Relaxed structures: P-6m2 NbN(10-10) on Fm-3m Al(111)

5 cells of NbN(10-10) on 6 of Al(111), with [0001] along [10-1]; the film is strained by −0.9% and −2.1% in the plane and +0.8% along its normal. The learned potential PET-MAD placed the film on the substrate, for up to three pairs of terminations. DFT then relaxed up to 6 Å on each side of the interface, with the rest of the substrate held and the rest of the film rigid, and the same atoms of each slab alone.

The interface (36 Al, 25 N and 25 Nb atoms), relaxed in r2SCAN+rVV10:
86
Lattice="2.8127 0 0 0 14.6152 0 0 0 38.4" pbc="T T F"
Al 1.405 0.803 6.97
Al 2.811 3.239 6.97
Al 1.405 5.675 6.97
Al 2.811 8.111 6.97
Al 1.405 10.546 6.97
Al 2.811 12.982 6.97
Al 0.002 1.62 9.288
Al 1.408 4.056 9.288
Al 0.002 6.492 9.288
Al 1.408 8.927 9.288
Al 0.002 11.363 9.288
Al 1.408 13.799 9.288
Al 0 0 11.585
Al 1.406 2.436 11.585
Al 0 4.872 11.585
Al 1.406 7.308 11.585
Al 0 9.744 11.585
Al 1.406 12.179 11.585
Al 1.406 0.812 13.881
Al 0 3.248 13.881
Al 1.406 5.684 13.881
Al 0 8.12 13.881
Al 1.406 10.555 13.881
Al 0 12.991 13.881
Al 2.807 6.405 16.021
Al 1.404 8.95 16.093
Al 1.403 4.034 16.249
Al 2.808 1.626 16.297
Al 2.806 11.339 16.309
Al 1.403 13.775 16.278
Al 1.395 7.257 18.058
Al 2.8 5.098 18.589
Al 2.8 9.446 18.592
Al 2.812 14.593 18.595
Al 1.395 2.601 18.668
Al 1.396 11.833 18.684
N 2.789 2.821 20.274
N 2.789 11.685 20.303
N 2.791 5.721 20.443
N 2.791 8.756 20.428
N 2.79 14.543 20.485
Nb 1.384 7.242 21.108
Nb 1.383 1.379 21.187
Nb 1.384 4.303 21.177
Nb 1.384 10.183 21.17
Nb 1.383 13.11 21.202
N 2.79 7.245 22.843
N 2.79 1.402 22.892
N 2.79 4.312 22.879
N 2.79 10.174 22.878
N 2.79 13.088 22.898
Nb 1.383 2.86 23.746
Nb 1.383 5.787 23.729
Nb 1.383 8.702 23.729
Nb 1.383 11.626 23.748
Nb 1.383 14.554 23.756
N 2.789 2.861 25.453
N 2.789 5.784 25.453
N 2.789 8.707 25.453
N 2.789 11.63 25.453
N 2.789 14.553 25.453
Nb 1.383 1.399 26.315
Nb 1.383 4.322 26.315
Nb 1.383 7.246 26.315
Nb 1.383 10.169 26.315
Nb 1.383 13.092 26.315
N 2.787 1.399 28.029
N 2.787 4.322 28.029
N 2.787 7.245 28.029
N 2.787 10.168 28.029
N 2.787 13.091 28.029
Nb 1.382 2.86 28.897
Nb 1.382 5.783 28.897
Nb 1.382 8.706 28.897
Nb 1.382 11.629 28.897
Nb 1.382 14.552 28.897
N 2.786 2.858 30.586
N 2.786 5.781 30.586
N 2.786 8.704 30.586
N 2.786 11.627 30.586
N 2.786 14.55 30.586
Nb 1.383 1.398 31.459
Nb 1.383 4.321 31.459
Nb 1.383 7.244 31.459
Nb 1.383 10.167 31.459
Nb 1.383 13.091 31.459

The strained slab of P-6m2 NbN(10-10) alone (25 N and 25 Nb atoms), relaxed in r2SCAN+rVV10:
50
Lattice="2.8127 0 0 0 14.6152 0 0 0 24" pbc="T T F"
N 2.757 2.9 6.512
N 2.757 5.822 6.513
N 2.757 8.746 6.513
N 2.757 11.669 6.513
N 2.757 14.592 6.513
Nb 1.351 1.438 7.135
Nb 1.351 4.362 7.135
Nb 1.351 7.285 7.135
Nb 1.351 10.208 7.135
Nb 1.351 13.131 7.135
N 2.757 1.438 8.896
N 2.757 4.361 8.897
N 2.757 7.285 8.897
N 2.757 10.207 8.897
N 2.757 13.131 8.897
Nb 1.351 2.9 9.757
Nb 1.351 5.823 9.757
Nb 1.351 8.746 9.757
Nb 1.351 11.669 9.757
Nb 1.351 14.592 9.757
N 2.758 2.902 11.48
N 2.758 5.825 11.48
N 2.758 8.748 11.48
N 2.758 11.671 11.48
N 2.758 14.594 11.48
Nb 1.351 1.44 12.343
Nb 1.351 4.363 12.343
Nb 1.351 7.286 12.343
Nb 1.351 10.209 12.343
Nb 1.351 13.132 12.343
N 2.756 1.439 14.057
N 2.756 4.362 14.057
N 2.756 7.285 14.057
N 2.756 10.209 14.057
N 2.756 13.132 14.057
Nb 1.35 2.901 14.925
Nb 1.35 5.824 14.925
Nb 1.35 8.747 14.925
Nb 1.35 11.67 14.925
Nb 1.35 14.593 14.925
N 2.755 2.899 16.614
N 2.755 5.822 16.614
N 2.755 8.745 16.614
N 2.755 11.668 16.614
N 2.755 14.591 16.614
Nb 1.351 1.439 17.487
Nb 1.351 4.362 17.487
Nb 1.351 7.285 17.487
Nb 1.351 10.208 17.487
Nb 1.351 13.131 17.487
